Relaxed structures from a DFT study of a free-standing (-111) film of 5 cation layers cut from monoclinic (P21/c) Hf0.5Zr0.5O2; Hf and Zr in alternate planes, with 3 NH3 taken up on each face per 44 Å² cell

They can include metastable forms, forms that only their symmetry keeps from distorting, and reference structures, such as a clean host or a free molecule. Many lattices were held, and may come from another functional. Learned potentials proposed many of the starting structures, and made any amorphous part.

A film (18 H, 10 Hf, 6 N, 40 O and 10 Zr atoms), relaxed in r2SCAN+rVV10:
84
Lattice="6.7262 0 0 3.2387 6.5365 0 0 0 33.3" pbc="T T F"
H 3.614 4.862 7.005
H 5.192 2.098 7.264
H 5.265 0.473 7.52
H 5.122 4.424 7.535
N 4.311 5.002 7.726
H 4.617 5.994 7.725
H 6.601 1.389 7.798
N 5.575 1.376 7.863
H 2.656 1.544 7.969
O 1.858 1.098 8.267
H 8.054 5.021 8.277
H 8.242 3.396 8.464
N 8.357 4.298 8.922
O 5.563 3.567 9.65
O 0.081 0.093 9.907
Zr 3.64 4.497 10.021
O 3.376 2.445 10.088
O 7.211 6.504 10.218
Hf 5.347 1.565 10.272
Zr 2.009 0.901 10.409
Hf 7.032 4.514 10.738
O 7.329 2.351 11.038
O 5.148 5.448 11.276
O 8.998 4.614 11.576
O 5.125 1.839 12.263
O 2.353 1.152 12.642
O 6.838 4.269 12.869
Zr 7.096 2.055 13.167
O 0.182 0.022 13.348
Hf 5.35 5.683 13.444
Zr 8.838 4.991 13.59
O 4.062 4.087 13.667
Hf 3.843 2.068 13.863
O 7.321 6.418 14.182
O 1.882 2.984 14.391
O 5.779 2.2 14.743
O 5.144 6.028 15.441
O 9.09 5.256 15.821
O 3.61 1.85 16.003
Zr 7.103 6.175 16.328
O 6.916 4.138 16.479
Hf 2.121 3.252 16.598
O 7.553 1.676 16.848
Zr 5.601 2.581 16.752
Hf 3.852 6.192 17.026
O 4.092 3.998 17.346
O 5.373 0.576 17.551
O 5.79 6.308 17.901
O 1.919 3.596 18.601
O 5.856 2.847 18.981
O 3.619 5.967 19.165
Zr 3.873 3.763 19.494
O 3.683 1.73 19.668
Hf 5.613 0.841 19.758
Zr 2.374 0.151 19.906
O 7.557 5.794 19.975
Hf 7.35 3.777 20.189
O 0.867 1.577 20.482
O 5.381 4.681 20.731
O 2.567 3.979 21.082
O 5.429 1.173 21.769
O 2.588 0.377 22.091
O 7.098 3.487 22.305
Zr 0.684 1.313 22.621
Hf 5.71 4.922 22.937
Zr 2.367 4.265 23.089
O 4.36 3.359 23.214
O 3.774 5.848 23.162
Hf 4.08 1.323 23.326
O 7.623 5.736 23.459
O 2.161 2.261 23.714
N 6.034 1.519 24.44
H 6.156 2.423 24.894
H 6.346 0.794 25.077
O 5.839 4.71 25.053
H 5.028 4.283 25.346
N 3.392 0.811 25.582
H 7.808 4.436 25.575
N 8.837 4.45 25.551
H 6.314 6.359 25.584
H 2.592 1.4 25.784
H 9.13 5.351 25.911
H 2.465 3.729 26.169
H 4.099 0.938 26.295

A film (18 H, 10 Hf, 6 N, 40 O and 10 Zr atoms), relaxed in r2SCAN+rVV10:
84
Lattice="6.7262 0 0 3.2387 6.5365 0 0 0 33.2" pbc="T T F"
H 3.411 4.888 6.997
H 5.392 1.268 7.069
H 4.836 4.106 7.363
H 2.387 1.959 7.586
N 4.2 4.849 7.633
H 4.709 5.74 7.586
H 3.928 0.854 7.733
H 0.957 1.177 7.686
N 4.938 0.881 7.888
H 8.467 6.445 8.004
N 1.862 1.282 8.133
H 8.286 3.414 8.618
O 8.373 4.328 8.943
O 5.604 3.54 9.521
O 0.114 0.092 9.77
Zr 3.654 4.492 9.964
O 3.407 2.451 10.054
Hf 5.374 1.558 10.184
O 7.216 6.503 10.245
Zr 2.036 0.913 10.321
Hf 7.045 4.505 10.652
O 7.339 2.338 10.969
O 5.137 5.413 11.185
O 9.008 4.618 11.499
O 5.139 1.835 12.179
O 2.356 1.138 12.565
O 6.844 4.265 12.776
Zr 7.103 2.044 13.089
O 0.188 0.011 13.263
Hf 5.356 5.674 13.359
Zr 8.841 4.987 13.513
O 4.068 4.079 13.588
Hf 3.851 2.06 13.774
O 7.326 6.41 14.1
O 1.887 2.979 14.307
O 5.783 2.188 14.662
O 5.148 6.026 15.355
O 9.094 5.253 15.737
O 3.614 1.845 15.918
Zr 7.107 6.171 16.245
O 6.919 4.132 16.385
Hf 2.126 3.247 16.512
Zr 5.603 2.579 16.669
O 0.832 1.673 16.77
Hf 3.856 6.188 16.939
O 4.094 3.994 17.26
O 5.376 0.573 17.465
O 5.793 6.298 17.816
O 1.92 3.602 18.513
O 5.858 2.848 18.894
O 3.621 5.967 19.079
Zr 3.874 3.763 19.409
O 3.683 1.729 19.573
Hf 5.615 0.842 19.668
Zr 2.376 0.152 19.818
O 7.56 5.796 19.891
Hf 7.352 3.778 20.1
O 0.869 1.579 20.391
O 5.383 4.682 20.642
O 2.568 3.976 20.995
O 5.43 1.18 21.678
O 2.589 0.38 22
O 7.1 3.49 22.216
Zr 0.686 1.316 22.528
Hf 5.712 4.925 22.845
Zr 2.368 4.268 23.002
O 4.361 3.363 23.127
O 3.775 5.851 23.068
Hf 4.082 1.327 23.235
O 7.625 5.74 23.367
O 2.163 2.263 23.624
N 6.036 1.521 24.348
H 6.16 2.424 24.803
H 6.349 0.794 24.983
O 5.843 4.713 24.96
H 5.033 4.284 25.253
N 3.394 0.813 25.49
H 7.808 4.44 25.485
N 8.836 4.451 25.462
H 6.316 6.362 25.491
H 2.594 1.402 25.694
H 9.131 5.351 25.826
H 2.463 3.727 26.077
H 4.102 0.94 26.203

A film (18 H, 10 Hf, 6 N, 40 O and 10 Zr atoms), relaxed in r2SCAN+rVV10:
84
Lattice="6.7262 0 0 3.2387 6.5365 0 0 0 33.3" pbc="T T F"
H 3.61 4.867 7.018
H 5.193 2.114 7.28
H 5.26 0.487 7.52
H 5.123 4.433 7.538
N 4.311 5.008 7.736
H 4.615 6 7.734
H 6.6 1.395 7.804
N 5.574 1.385 7.871
H 2.657 1.55 7.976
O 1.859 1.103 8.275
H 8.059 5.026 8.287
H 8.245 3.399 8.471
N 8.36 4.301 8.93
O 5.565 3.569 9.658
O 0.083 0.097 9.914
Zr 3.642 4.5 10.031
O 3.378 2.448 10.097
O 7.213 6.507 10.224
Hf 5.349 1.567 10.28
Zr 2.012 0.904 10.416
Hf 7.034 4.517 10.745
O 7.331 2.354 11.046
O 5.15 5.451 11.284
O 9 4.618 11.583
O 5.127 1.84 12.271
O 2.354 1.154 12.65
O 6.839 4.271 12.876
Zr 7.097 2.057 13.174
O 0.184 0.024 13.357
Hf 5.351 5.685 13.45
Zr 8.84 4.993 13.597
O 4.063 4.089 13.672
Hf 3.845 2.071 13.87
O 7.322 6.42 14.189
O 1.883 2.986 14.398
O 5.78 2.204 14.751
O 5.146 6.028 15.448
O 9.091 5.257 15.828
O 3.612 1.853 16.01
Zr 7.104 6.177 16.335
O 6.917 4.14 16.489
Hf 2.123 3.254 16.606
Zr 5.602 2.583 16.76
O 7.553 1.678 16.854
Hf 3.853 6.193 17.033
O 4.093 3.999 17.356
O 5.373 0.577 17.557
O 5.791 6.315 17.909
O 1.921 3.594 18.609
O 5.857 2.845 18.99
O 3.619 5.97 19.171
Zr 3.871 3.764 19.506
O 3.684 1.732 19.679
Hf 5.615 0.841 19.762
Zr 2.374 0.154 19.914
O 7.557 5.797 19.979
Hf 7.35 3.781 20.194
O 0.866 1.574 20.502
O 5.385 4.687 20.732
O 2.56 3.98 21.092
O 5.426 1.16 21.774
O 2.602 0.401 22.107
O 7.095 3.494 22.302
Zr 0.674 1.31 22.634
Hf 5.689 4.903 22.951
Zr 2.345 4.264 23.105
O 3.772 5.842 23.063
O 4.33 3.35 23.18
Hf 4.069 1.322 23.312
O 7.593 5.735 23.521
O 2.128 2.277 23.767
O 6.027 1.486 24.345
H 6.113 2.407 24.653
N 5.846 4.53 25.111
H 9.221 5.942 25.291
N 2.791 4.977 25.442
H 3.001 0.075 25.649
N 3.52 0.961 25.607
H 5.3 3.863 25.647
H 6.746 4.624 25.569
H 3.802 5.014 25.583
H 2.899 1.708 25.899
H 4.318 0.9 26.229
H 2.347 4.621 26.282
